Relaxed structures from a DFT study of the reaction Ta-O-H* + Hf(NMe2)4 → Ta-O-Hf(NMe2)3* + HNMe2 (next cycle's ligand exchange; following O-H* + TaCl5 → O-TaCl4* + HCl and then O-TaCl4* + H2O → O-TaCl3(OH)* + HCl and then O-TaCl3(OH)* + H2O → O-TaCl2(OH)2* + HCl and then O-TaCl2(OH)2* + H2O → O-TaCl(OH)3* + HCl and then O-TaCl(OH)3* + H2O → O-Ta(OH)4* + HCl; the grafted Ta is bonded to one O and one OH of the surface) on α-cristobalite SiO2(101) with 4.9 single silanols per nm²

They can include metastable forms and reference structures, such as a clean host or a free molecule. Learned potentials proposed many of the starting structures, and made any amorphous part.

A slab (H19O68Si32Ta), relaxed in r2SCAN+rVV10 with the first 40 atoms held:
120
Lattice="12.8567 0 0 -2.0524 12.6918 0 0 0 32.5" pbc="T T F"
H 7.08 2.814 6
H 3.353 5.987 6
H -0.375 9.16 6
H 8.755 12.333 6
H 1.73 0.184 6.474
H 10.859 3.357 6.474
H 7.132 6.53 6.474
H 3.405 9.703 6.474
O 5.86 1.102 7.332
O 2.133 4.275 7.332
O 11.262 7.448 7.332
O 7.535 10.621 7.332
Si 6.589 2.542 7.355
Si 2.862 5.715 7.355
Si -0.866 8.888 7.355
Si 8.264 12.061 7.355
Si 2.254 0.294 7.843
O 9.266 0.518 7.774
Si 11.383 3.467 7.843
O 5.539 3.691 7.774
Si 7.656 6.64 7.843
O 1.812 6.864 7.774
Si 3.929 9.813 7.843
O 10.942 10.037 7.774
O 0 2.816 7.898
O 9.129 5.989 7.898
O 5.402 9.162 7.898
O 1.675 12.335 7.898
Si 5.232 0.017 8.345
O 2.383 1.84 8.29
Si 1.505 3.19 8.345
O 11.512 5.013 8.29
Si 10.634 6.363 8.345
O 7.785 8.186 8.29
Si 6.907 9.536 8.345
O 4.058 11.358 8.29
O 7.806 2.577 8.414
O 4.078 5.75 8.414
O 0.351 8.923 8.414
O 9.48 12.096 8.414
Si 9.107 1.72 8.854
O 10.407 2.677 8.864
Si 5.377 4.89 8.852
O 6.677 5.851 8.863
Si 1.651 8.063 8.851
O 2.952 9.021 8.864
Si 10.782 11.237 8.855
O -0.776 12.196 8.863
O 5.221 0.681 9.812
O 1.521 3.849 9.814
O 10.655 7.017 9.818
O 6.896 10.182 9.826
O 5.198 4.298 10.344
O 1.474 7.456 10.337
O 8.942 1.153 10.363
O 10.606 10.66 10.356
O 9.155 5.401 11.236
Si 4.549 0.487 11.263
O 0.068 2.212 11.252
Si 0.848 3.633 11.258
Si 9.967 6.803 11.255
O 5.432 8.588 11.312
Si 6.239 9.992 11.284
O 1.712 11.765 11.281
O 3.555 1.709 11.6
O -0.176 4.844 11.571
O 8.965 8.029 11.571
O 5.238 11.218 11.618
Si 9.42 1.41 11.892
Si 5.661 4.542 11.876
Si 1.926 7.713 11.872
Si 11.082 10.891 11.891
O 10.88 0.802 12.189
O 9.526 2.982 12.231
O 7.131 3.939 12.159
O 5.791 6.124 12.181
O 3.391 7.097 12.172
O 2.06 9.29 12.161
O -0.309 10.284 12.166
O -1.667 12.463 12.233
O 5.754 0.531 12.343
Si 12.44 1.16 12.393
O 2.003 3.683 12.384
Si 8.674 4.345 12.373
O 11.116 6.812 12.392
Si 4.939 7.474 12.38
O 7.421 10.017 12.387
Si 1.248 10.667 12.387
Si -0.408 5.955 12.73
Si 8.735 9.14 12.731
Si 5.013 12.378 12.721
Si 3.317 2.815 12.773
O 4.602 3.805 12.845
O 0.855 6.961 12.824
O 10.014 10.122 12.841
O 8.353 0.65 12.854
O 8.915 5.018 13.839
O 1.6 11.245 13.845
O -0.139 1.815 13.858
O 5.179 8.044 13.897
H 0.788 1.812 14.145
O -0.758 5.222 14.143
O 8.358 8.397 14.134
O 2.94 2.131 14.181
H 9.828 4.987 14.159
H 6.104 8.171 14.159
O 4.684 11.661 14.162
H -0.324 4.383 14.332
H 8.745 7.529 14.296
H 3.567 1.504 14.631
H 3.974 8.938 14.833
H 5.161 11.897 14.971
O 3.268 9.453 15.268
O 4.566 0.481 15.437
Ta 2.622 11.19 15.5
H 5.176 0.949 16.015
O 1.259 10.797 16.732
O 4.123 11.659 16.718
H 4.525 10.93 17.197
H 0.684 11.439 17.153

A slab (C8H43HfN4O68Si32Ta), relaxed in r2SCAN+rVV10 with the first 40 atoms held:
157
Lattice="12.8567 0 0 -2.0524 12.6918 0 0 0 32.5" pbc="T T F"
H 7.08 2.814 6
H 3.353 5.987 6
H -0.375 9.16 6
H 8.755 12.333 6
H 1.73 0.184 6.474
H 10.859 3.357 6.474
H 7.132 6.53 6.474
H 3.405 9.703 6.474
O 5.86 1.102 7.332
O 2.133 4.275 7.332
O 11.262 7.448 7.332
O 7.535 10.621 7.332
Si 6.589 2.542 7.355
Si 2.862 5.715 7.355
Si -0.866 8.888 7.355
Si 8.264 12.061 7.355
Si 2.254 0.294 7.843
O 9.266 0.518 7.774
Si 11.383 3.467 7.843
O 5.539 3.691 7.774
Si 7.656 6.64 7.843
O 1.812 6.864 7.774
Si 3.929 9.813 7.843
O 10.942 10.037 7.774
O 0 2.816 7.898
O 9.129 5.989 7.898
O 5.402 9.162 7.898
O 1.675 12.335 7.898
Si 5.232 0.017 8.345
O 2.383 1.84 8.29
Si 1.505 3.19 8.345
O 11.512 5.013 8.29
Si 10.634 6.363 8.345
O 7.785 8.186 8.29
Si 6.907 9.536 8.345
O 4.058 11.358 8.29
O 7.806 2.577 8.414
O 4.078 5.75 8.414
O 0.351 8.923 8.414
O 9.48 12.096 8.414
Si 1.642 8.061 8.841
Si 9.104 1.717 8.861
O 10.408 2.672 8.866
Si 5.378 4.9 8.861
O 6.688 5.842 8.861
O 2.949 9.014 8.867
Si 10.783 11.238 8.855
O -0.776 12.199 8.862
O 5.224 0.651 9.828
O 1.536 3.831 9.822
O 10.651 6.989 9.832
O 6.989 10.179 9.818
O 1.358 7.435 10.299
O 8.913 1.162 10.375
O 5.182 4.409 10.391
O 10.633 10.666 10.36
O 5.514 8.47 11.135
O 0.072 2.157 11.219
Si 6.302 9.875 11.241
Si 4.584 0.423 11.289
Si 0.855 3.575 11.254
O 9.242 5.309 11.281
Si 10.005 6.741 11.284
O 1.718 11.718 11.312
O 5.271 11.088 11.543
O -0.176 4.771 11.588
O 8.981 7.937 11.632
O 3.619 1.661 11.653
Si 1.918 7.644 11.797
Si 9.368 1.338 11.923
Si 5.625 4.645 11.934
O 3.39 7.013 11.91
Si 11.09 10.878 11.903
O 2.051 9.212 12.132
O 10.86 0.782 12.169
O 7.091 4.013 12.18
O -0.304 10.272 12.211
Si 4.86 7.579 12.344
O -1.672 12.448 12.278
O 5.799 0.405 12.358
Si 12.416 1.138 12.377
O 9.408 2.893 12.358
O 1.996 3.598 12.397
Si 8.647 4.316 12.422
O 5.723 6.185 12.417
O 11.174 6.766 12.404
O 7.427 9.89 12.404
Si 1.271 10.597 12.403
Si -0.367 5.891 12.742
Si 5.025 12.188 12.691
Si 3.342 2.785 12.789
O 0.913 6.881 12.822
Si 8.777 9.071 12.779
O 10.011 10.114 12.83
O 8.356 0.471 12.86
O 4.58 3.827 12.868
O 4.849 8.432 13.684
O -0.189 1.849 13.828
O 8.854 5.021 13.883
H 4.937 10.355 13.941
O 1.689 11.098 13.873
H 0.725 1.818 14.147
O 4.668 11.3 14.058
O 3.006 2.132 14.228
H -0.413 4.227 14.233
H 9.766 5.076 14.197
O -0.653 5.16 14.173
H 8.442 7.436 14.238
O 8.645 8.378 14.24
H 3.692 1.537 14.618
H 3.156 5.186 14.589
H 3.806 8.976 14.658
H 4.546 7.178 14.86
H 5.518 5.012 15.065
H 2.265 6.639 15.058
O 4.938 0.542 15.164
C 3.012 5.917 15.387
O 3.332 9.347 15.486
Ta 2.769 11.304 15.51
H 5.606 1.018 15.665
N 4.28 6.613 15.693
H 6.114 8.982 15.813
C 5.37 5.65 15.939
H 6.297 6.189 16.143
H 0.357 11.171 16.129
H 2.654 5.398 16.279
H 0.986 7.984 16.36
H 6.777 10.481 16.441
O 1.207 11.227 16.577
C 6.468 9.469 16.733
H 5.122 5.038 16.805
O 3.968 11.533 16.935
H 7.362 8.929 17.07
Hf 3.912 8.158 17.308
H 4.562 10.792 17.308
C 0.832 8.198 17.421
H 0.157 9.059 17.485
N 5.427 9.495 17.761
H 0.318 7.335 17.87
N 2.089 8.473 18.084
H 6.525 7.145 18.563
N 4.455 6.802 18.76
H 6.101 5.471 18.949
C 5.923 9.973 19.039
H 6.266 11.013 18.968
C 5.828 6.522 19.13
H 2.521 6.139 19.239
H 3.755 4.864 19.266
C 1.899 8.961 19.434
H 6.766 9.368 19.395
H 1.377 9.926 19.435
C 3.561 5.925 19.49
H 5.133 9.93 19.791
H 2.863 9.095 19.934
H 1.312 8.255 20.04
H 6.003 6.715 20.199
H 3.682 6.044 20.578

A slab (C8H43HfN4O68Si32Ta), relaxed in r2SCAN+rVV10 with the first 40 atoms held:
157
Lattice="12.8567 0 0 -2.0524 12.6918 0 0 0 32.5" pbc="T T F"
H 7.08 2.814 6
H 3.353 5.987 6
H -0.375 9.16 6
H 8.755 12.333 6
H 1.73 0.184 6.474
H 10.859 3.357 6.474
H 7.132 6.53 6.474
H 3.405 9.703 6.474
O 5.86 1.102 7.332
O 2.133 4.275 7.332
O 11.262 7.448 7.332
O 7.535 10.621 7.332
Si 6.589 2.542 7.355
Si 2.862 5.715 7.355
Si -0.866 8.888 7.355
Si 8.264 12.061 7.355
Si 2.254 0.294 7.843
O 9.266 0.518 7.774
Si 11.383 3.467 7.843
O 5.539 3.691 7.774
Si 7.656 6.64 7.843
O 1.812 6.864 7.774
Si 3.929 9.813 7.843
O 10.942 10.037 7.774
O 0 2.816 7.898
O 9.129 5.989 7.898
O 5.402 9.162 7.898
O 1.675 12.335 7.898
Si 5.232 0.017 8.345
O 2.383 1.84 8.29
Si 1.505 3.19 8.345
O 11.512 5.013 8.29
Si 10.634 6.363 8.345
O 7.785 8.186 8.29
Si 6.907 9.536 8.345
O 4.058 11.358 8.29
O 7.806 2.577 8.414
O 4.078 5.75 8.414
O 0.351 8.923 8.414
O 9.48 12.096 8.414
Si 1.645 8.066 8.846
Si 9.105 1.717 8.861
O 10.407 2.672 8.866
Si 5.378 4.896 8.859
O 6.684 5.845 8.863
O 2.954 9.014 8.866
Si 10.786 11.239 8.854
O -0.776 12.201 8.862
O 5.198 0.649 9.829
O 1.538 3.843 9.812
O 10.661 6.992 9.826
O 6.961 10.168 9.83
O 1.38 7.492 10.329
O 8.918 1.153 10.372
O 5.19 4.373 10.379
O 10.643 10.664 10.356
O 0.086 2.136 11.193
Si 0.845 3.566 11.232
O 9.217 5.302 11.242
O 5.479 8.472 11.156
Si 4.578 0.405 11.3
Si 9.988 6.731 11.261
Si 6.293 9.869 11.265
O 1.773 11.665 11.337
O -0.216 4.744 11.543
O 8.967 7.932 11.591
O 5.267 11.07 11.618
O 3.584 1.619 11.684
Si 1.899 7.647 11.849
Si 9.386 1.333 11.917
Si 5.633 4.58 11.926
Si -1.747 10.873 11.896
O 3.376 7.009 11.967
O 10.876 0.771 12.16
O 7.105 3.972 12.182
O -0.288 10.268 12.206
O 5.822 0.441 12.336
O 9.442 2.893 12.333
Si 4.876 7.505 12.315
O 2.033 9.184 12.314
O -1.658 12.441 12.279
Si 12.432 1.131 12.366
O 1.988 3.615 12.367
Si 8.662 4.303 12.399
O 5.74 6.135 12.37
O 11.148 6.754 12.39
O 7.427 9.855 12.419
Si 1.275 10.62 12.494
Si -0.411 5.847 12.711
Si 5.024 12.219 12.721
Si 3.311 2.78 12.791
O 0.884 6.814 12.806
Si 8.796 9.051 12.756
O 10.016 10.105 12.804
O 8.374 0.481 12.865
O 4.581 3.786 12.858
O 4.958 8.393 13.661
O -0.17 1.862 13.807
O 8.903 5.023 13.848
O 1.638 11.199 13.931
H 0.748 1.842 14.123
O -0.764 5.087 14.111
H 4.851 10.459 14.088
O 4.633 11.412 14.13
O 2.925 2.171 14.237
H -0.456 4.175 14.199
H 9.821 5.017 14.157
H 8.66 7.362 14.2
O 8.7 8.326 14.203
H 2.022 5.39 14.64
H 5.045 8.007 14.598
H 3.647 1.64 14.658
H 2.699 9.144 14.816
H 6.761 6.464 14.932
O 4.999 0.813 15.114
H 0.383 7.495 15.078
H 5.614 1.353 15.616
H 6.852 9.089 15.561
O 3.066 9.535 15.621
Ta 2.781 11.611 15.621
C 2.19 5.475 15.719
H 5.569 5.531 15.836
H 3.19 5.085 15.932
C 6.225 6.402 15.885
C 0.736 7.391 16.11
N 5.444 7.601 16.143
H 0.36 11.633 16.067
H 1.467 4.821 16.227
N 2.079 6.846 16.182
C 6.267 8.779 16.433
H 0.017 6.752 16.642
H 0.702 8.387 16.562
O 1.145 11.651 16.624
H 6.967 6.228 16.675
H 5.636 9.636 16.714
Hf 3.6 7.853 17.011
O 3.871 11.632 17.016
H 6.972 8.586 17.252
H 3.538 10.395 18.06
H 1.294 9.804 18.242
N 3.892 6.455 18.499
H 1.919 5.746 18.587
N 3.35 9.496 18.564
H 5.944 6.876 18.737
H 3.15 4.536 18.991
H 5.508 5.179 18.984
C 2.88 5.599 19.083
C 5.171 6.215 19.137
C 1.961 9.528 19.057
H 5.324 9.367 19.297
H 1.689 8.548 19.458
C 4.305 9.421 19.681
H 1.85 10.275 19.849
H 2.745 5.798 20.158
H 5.129 6.375 20.227
H 4.105 8.53 20.274
H 4.219 10.31 20.314

A slab (C8H43HfN4O68Si32Ta), relaxed in r2SCAN+rVV10 with the first 40 atoms held:
157
Lattice="12.8567 0 0 -2.0524 12.6918 0 0 0 32.5" pbc="T T F"
H 7.08 2.814 6
H 3.353 5.987 6
H -0.375 9.16 6
H 8.755 12.333 6
H 1.73 0.184 6.474
H 10.859 3.357 6.474
H 7.132 6.53 6.474
H 3.405 9.703 6.474
O 5.86 1.102 7.332
O 2.133 4.275 7.332
O 11.262 7.448 7.332
O 7.535 10.621 7.332
Si 6.589 2.542 7.355
Si 2.862 5.715 7.355
Si -0.866 8.888 7.355
Si 8.264 12.061 7.355
Si 2.254 0.294 7.843
O 9.266 0.518 7.774
Si 11.383 3.467 7.843
O 5.539 3.691 7.774
Si 7.656 6.64 7.843
O 1.812 6.864 7.774
Si 3.929 9.813 7.843
O 10.942 10.037 7.774
O 0 2.816 7.898
O 9.129 5.989 7.898
O 5.402 9.162 7.898
O 1.675 12.335 7.898
Si 5.232 0.017 8.345
O 2.383 1.84 8.29
Si 1.505 3.19 8.345
O 11.512 5.013 8.29
Si 10.634 6.363 8.345
O 7.785 8.186 8.29
Si 6.907 9.536 8.345
O 4.058 11.358 8.29
O 7.806 2.577 8.414
O 4.078 5.75 8.414
O 0.351 8.923 8.414
O 9.48 12.096 8.414
Si 9.11 1.722 8.846
O 10.407 2.681 8.863
Si 5.377 4.89 8.855
O 6.678 5.848 8.864
Si 1.647 8.065 8.851
O 2.955 9.015 8.866
Si 10.778 11.237 8.852
O -0.774 12.191 8.864
O 5.248 0.633 9.841
O 1.533 3.861 9.803
O 10.672 7.013 9.819
O 6.9 10.159 9.838
O 8.958 1.144 10.344
O 1.422 7.493 10.345
O 10.561 10.666 10.346
O 5.199 4.302 10.353
O 0.162 2.128 11.211
Si 0.888 3.576 11.244
O 9.192 5.358 11.204
Si 4.623 0.381 11.31
Si 9.999 6.762 11.255
O 5.501 8.504 11.325
Si 6.282 9.924 11.309
O 1.807 11.645 11.3
O -0.176 4.74 11.592
O 8.992 7.969 11.605
O 3.598 1.58 11.667
O 5.273 11.125 11.695
Si 9.464 1.383 11.862
Si 5.68 4.497 11.889
Si 1.921 7.655 11.875
Si 11.093 10.843 11.867
O 3.394 7.019 12.042
O -0.298 10.194 12.019
O 10.932 0.778 12.133
O 7.163 3.903 12.136
O 9.571 2.955 12.226
O 2.07 3.639 12.337
Si 8.707 4.312 12.345
O 5.786 6.062 12.27
O 2.056 9.202 12.318
O -1.622 12.403 12.263
O 5.806 0.414 12.419
Si 12.492 1.11 12.366
O 11.152 6.742 12.39
Si 4.918 7.417 12.377
O 7.471 9.954 12.403
Si 1.224 10.594 12.395
Si -0.391 5.864 12.739
O 8.407 0.633 12.818
Si 3.343 2.738 12.776
O 0.89 6.846 12.83
Si 8.782 9.083 12.765
O 10.06 10.07 12.843
Si 5.106 12.296 12.804
O 4.655 3.697 12.855
O -0.109 1.815 13.816
O 8.943 4.991 13.814
O 4.964 8.012 13.89
O 1.378 11.235 13.855
H 0.82 1.815 14.107
H 9.864 4.986 14.115
O 2.885 2.134 14.197
O -0.748 5.127 14.15
O 8.457 8.357 14.182
H -0.401 4.234 14.267
H 8.765 7.452 14.293
H 5.825 8.246 14.257
O 5.036 11.751 14.321
H 6.227 2.454 14.597
H 7.998 2.475 14.604
H 4.534 10.939 14.613
H 3.455 1.528 14.754
H 3.378 9.169 14.83
C 7.108 2.508 15.235
O 3.444 9.977 15.351
H 7.026 0.522 15.619
H 4.476 3.52 15.616
Ta 2.083 11.397 15.656
O 4.268 0.624 15.765
H 7.099 3.449 15.785
H 9.22 1.177 16.138
N 7.109 1.376 16.183
H 4.99 4.958 16.507
C 4.372 4.05 16.562
H 3.324 4.374 16.639
O 0.743 10.927 16.672
H 2.098 1.493 16.806
C 8.411 1.287 16.867
O 3.439 11.757 17.226
H 8.58 2.196 17.445
H 8.411 0.435 17.544
Hf 5.212 1.222 17.523
H 3.987 11.037 17.541
N 4.753 3.214 17.689
C 2.027 1.44 17.891
H 0.899 12.343 18.006
H 1.048 1.036 18.167
H 2.132 2.444 18.301
N 3.112 0.584 18.412
C 4.566 3.946 18.927
H 3.533 4.318 19.013
H 5.223 4.826 18.985
N 6.242 0.925 19.294
H 6.99 2.9 19.272
H 3.75 11.598 19.687
H 4.769 3.316 19.794
C 3.011 0.464 19.875
H 8.113 1.694 19.914
C 7.053 1.986 19.866
H 5.427 12.061 20.03
C 4.381 12.406 20.06
H 2.008 0.141 20.173
H 1.688 12.434 20.236
H 3.222 1.429 20.335
H 6.743 2.23 20.894
H 4.133 12.558 21.122

A slab (C8H43HfN4O68Si32Ta), relaxed in r2SCAN+rVV10 with the first 40 atoms held:
157
Lattice="12.8567 0 0 -2.0524 12.6918 0 0 0 32.5" pbc="T T F"
H 7.08 2.814 6
H 3.353 5.987 6
H -0.375 9.16 6
H 8.755 12.333 6
H 1.73 0.184 6.474
H 10.859 3.357 6.474
H 7.132 6.53 6.474
H 3.405 9.703 6.474
O 5.86 1.102 7.332
O 2.133 4.275 7.332
O 11.262 7.448 7.332
O 7.535 10.621 7.332
Si 6.589 2.542 7.355
Si 2.862 5.715 7.355
Si -0.866 8.888 7.355
Si 8.264 12.061 7.355
Si 2.254 0.294 7.843
O 9.266 0.518 7.774
Si 11.383 3.467 7.843
O 5.539 3.691 7.774
Si 7.656 6.64 7.843
O 1.812 6.864 7.774
Si 3.929 9.813 7.843
O 10.942 10.037 7.774
O 0 2.816 7.898
O 9.129 5.989 7.898
O 5.402 9.162 7.898
O 1.675 12.335 7.898
Si 5.232 0.017 8.345
O 2.383 1.84 8.29
Si 1.505 3.19 8.345
O 11.512 5.013 8.29
Si 10.634 6.363 8.345
O 7.785 8.186 8.29
Si 6.907 9.536 8.345
O 4.058 11.358 8.29
O 7.806 2.577 8.414
O 4.078 5.75 8.414
O 0.351 8.923 8.414
O 9.48 12.096 8.414
Si 9.108 1.718 8.849
Si 10.779 11.242 8.845
O 10.406 2.678 8.863
Si 5.377 4.89 8.855
O 6.678 5.848 8.863
Si 1.65 8.063 8.853
O 2.952 9.02 8.864
O -0.773 12.192 8.865
O 5.223 0.635 9.836
O 1.555 3.886 9.792
O 10.643 7 9.829
O 6.917 10.165 9.832
O 8.955 1.112 10.339
O 1.457 7.475 10.346
O 10.565 10.689 10.348
O 5.196 4.307 10.352
O 0.113 2.202 11.151
Si 0.875 3.633 11.22
Si 4.613 0.459 11.322
O 9.119 5.45 11.304
Si 9.973 6.822 11.283
O 5.436 8.584 11.316
Si 6.258 9.981 11.291
O 1.771 11.742 11.408
O -0.177 4.814 11.548
O 3.609 1.685 11.639
O 9.037 8.094 11.605
O 5.292 11.232 11.61
Si 9.447 1.403 11.854
Si 5.667 4.543 11.886
Si 1.929 7.694 11.881
Si -1.761 10.926 11.855
O 10.924 0.811 12.147
O 9.555 2.987 12.117
O 3.396 7.07 12.131
O -0.32 10.248 12.063
O 7.128 3.914 12.157
O 5.802 6.122 12.201
O 2.049 9.257 12.239
O -1.602 12.494 12.221
Si 12.48 1.187 12.316
O 5.826 0.524 12.389
O 2.018 3.67 12.353
Si 8.672 4.315 12.377
O 11.146 6.787 12.401
Si 4.934 7.469 12.38
O 7.424 9.974 12.413
Si 1.212 10.625 12.444
Si -0.39 5.91 12.72
Si 3.33 2.81 12.777
O 0.873 6.911 12.832
Si 8.789 9.189 12.775
Si 5.088 12.353 12.765
O 8.412 0.665 12.852
O 4.603 3.813 12.861
O 10.032 10.232 12.865
O -0.091 1.915 13.755
O 8.918 4.832 13.896
O 5.107 8.049 13.9
H 0.855 1.98 13.986
O 1.329 11.127 13.959
H 9.847 4.933 14.142
O -0.714 5.145 14.126
O 4.885 11.541 14.145
O 2.895 2.152 14.183
H -0.39 4.238 14.199
H 6.013 8.22 14.187
O 8.557 8.484 14.207
H -1.267 8.309 14.259
H 3.484 1.465 14.636
H 9.265 8.534 14.893
H 3.8 9.028 14.873
H -1.604 11.942 14.984
H -0.869 9.765 15.149
H 4.816 11.899 15.054
C -1.085 8.693 15.268
O 4.343 0.431 15.41
O 3.074 9.387 15.407
H 1.437 0.555 15.642
H 10.108 6.497 15.636
Ta 2.32 11.113 15.649
H -0.176 8.231 15.669
H 6.563 10.116 15.732
C -1.488 12.618 15.836
H 12.535 0.556 15.904
H 4.976 0.882 15.976
N 10.619 8.482 16.148
H 7.424 12.45 16.268
C 10.419 7.086 16.504
H 7.376 8.739 16.49
C 7.07 9.774 16.644
O 3.988 11.71 16.632
H 11.342 6.641 16.896
O 1.072 10.799 16.875
N 8.214 10.607 16.959
H -0.326 11.389 17.004
H 4.45 10.981 17.054
N -1.296 11.852 17.086
Hf 10.145 10.156 17.183
C 7.839 11.995 17.176
H 9.638 7.001 17.263
H 6.343 9.794 17.47
H 8.711 12.594 17.474
H 7.091 12.09 17.975
H 1.676 0.782 18.079
C 0.869 0.064 18.246
H -0.063 0.612 18.396
H -0.566 9.269 18.609
N 10.26 9.632 19.104
H -0.965 12.174 19.139
C -1.264 9.157 19.451
H -1.271 8.096 19.733
H 8.335 9.868 19.876
C 9.317 9.513 20.191
H -0.84 9.728 20.289
H 9.216 8.47 20.523
H 9.635 10.102 21.062

A slab (C6H36HfN3O68Si32Ta), relaxed in r2SCAN+rVV10 with the first 40 atoms held:
147
Lattice="12.8567 0 0 -2.0524 12.6918 0 0 0 32.5" pbc="T T F"
H 7.08 2.814 6
H 3.353 5.987 6
H -0.375 9.16 6
H 8.755 12.333 6
H 1.73 0.184 6.474
H 10.859 3.357 6.474
H 7.132 6.53 6.474
H 3.405 9.703 6.474
O 5.86 1.102 7.332
O 2.133 4.275 7.332
O 11.262 7.448 7.332
O 7.535 10.621 7.332
Si 6.589 2.542 7.355
Si 2.862 5.715 7.355
Si -0.866 8.888 7.355
Si 8.264 12.061 7.355
Si 2.254 0.294 7.843
O 9.266 0.518 7.774
Si 11.383 3.467 7.843
O 5.539 3.691 7.774
Si 7.656 6.64 7.843
O 1.812 6.864 7.774
Si 3.929 9.813 7.843
O 10.942 10.037 7.774
O 0 2.816 7.898
O 9.129 5.989 7.898
O 5.402 9.162 7.898
O 1.675 12.335 7.898
Si 5.232 0.017 8.345
O 2.383 1.84 8.29
Si 1.505 3.19 8.345
O 11.512 5.013 8.29
Si 10.634 6.363 8.345
O 7.785 8.186 8.29
Si 6.907 9.536 8.345
O 4.058 11.358 8.29
O 7.806 2.577 8.414
O 4.078 5.75 8.414
O 0.351 8.923 8.414
O 9.48 12.096 8.414
Si 5.38 4.891 8.845
Si 9.104 1.717 8.855
O 10.406 2.675 8.864
O 6.677 5.853 8.863
Si 1.653 8.063 8.853
O 2.952 9.021 8.863
Si 10.782 11.238 8.854
O -0.777 12.198 8.863
O 5.215 0.713 9.793
O 1.52 3.82 9.833
O 10.651 7.015 9.82
O 6.89 10.193 9.822
O 5.218 4.277 10.328
O 1.488 7.46 10.344
O 8.923 1.139 10.356
O 10.615 10.659 10.355
Si 4.546 0.513 11.244
O 9.151 5.405 11.245
O 1.711 11.786 11.234
O -0.004 2.237 11.28
Si 0.833 3.625 11.275
Si 9.96 6.81 11.256
O 5.423 8.616 11.309
Si 6.224 10.026 11.281
O 3.527 1.718 11.588
O -0.153 4.873 11.572
O 8.962 8.036 11.576
O 5.229 11.247 11.616
Si 9.368 1.383 11.894
Si 5.657 4.555 11.858
Si 1.935 7.743 11.878
Si 11.083 10.908 11.89
O 5.788 6.14 12.123
O 2.053 9.322 12.144
O 10.83 0.775 12.203
O 9.498 2.963 12.216
O 7.119 3.957 12.201
O 3.395 7.131 12.205
O -0.303 10.327 12.187
O -1.691 12.484 12.22
O 5.745 0.589 12.316
Si 12.383 1.157 12.399
O 1.959 3.628 12.437
Si 8.673 4.34 12.373
O 11.112 6.819 12.395
Si 4.953 7.493 12.374
O 7.42 10.039 12.374
Si 1.261 10.711 12.366
Si -0.398 5.983 12.725
Si 8.729 9.162 12.721
Si 3.319 2.806 12.779
O 4.568 3.842 12.806
O 0.854 6.997 12.831
O 10.017 10.133 12.839
Si 4.946 12.36 12.775
O 8.306 0.648 12.871
O 8.96 4.987 13.848
O 1.654 11.335 13.795
O -0.223 1.781 13.887
O 5.253 8.017 13.893
H 9.895 5.01 14.104
O -0.75 5.246 14.142
H 6.181 8.185 14.119
O 8.353 8.431 14.134
H 0.691 1.743 14.202
O 3.042 2.128 14.215
O 4.592 11.717 14.186
H -0.276 4.433 14.343
H 8.768 7.582 14.316
H 3.704 1.575 14.689
H 6.021 2.895 14.779
H 4.063 8.93 14.801
H 8.354 2.473 14.893
H 9.945 1.732 15.174
O 3.328 9.457 15.163
H 6.873 4.353 15.305
Ta 2.902 11.296 15.281
H 8.128 0.157 15.412
H 5.104 4.243 15.441
C 6.039 3.677 15.546
C 8.99 2.001 15.635
O 4.83 0.561 15.658
N 8.319 0.804 16.185
H 9.163 2.712 16.443
H 8.116 12.557 16.648
O 1.597 10.92 16.659
H 1.333 10.01 16.811
O 4.332 11.547 16.829
N 6.165 3.106 16.877
Hf 6.171 1.068 16.992
C 9.213 0.097 17.127
H 6.683 11.868 17.451
H 4.171 10.999 17.599
H 5.234 4.746 17.814
H 6.999 4.843 17.755
C 6.154 4.148 17.879
H 9.405 0.737 17.99
H 2.061 12.298 18.814
H 6.2 3.726 18.883
N 5.828 0.803 18.963
H 7.566 1.898 19.415
C 4.777 0.022 19.576
C 6.774 1.329 19.92
H 3.135 11.876 20.162
H 4.17 0.628 20.264
H 7.262 0.528 20.496
H 6.302 2.013 20.64
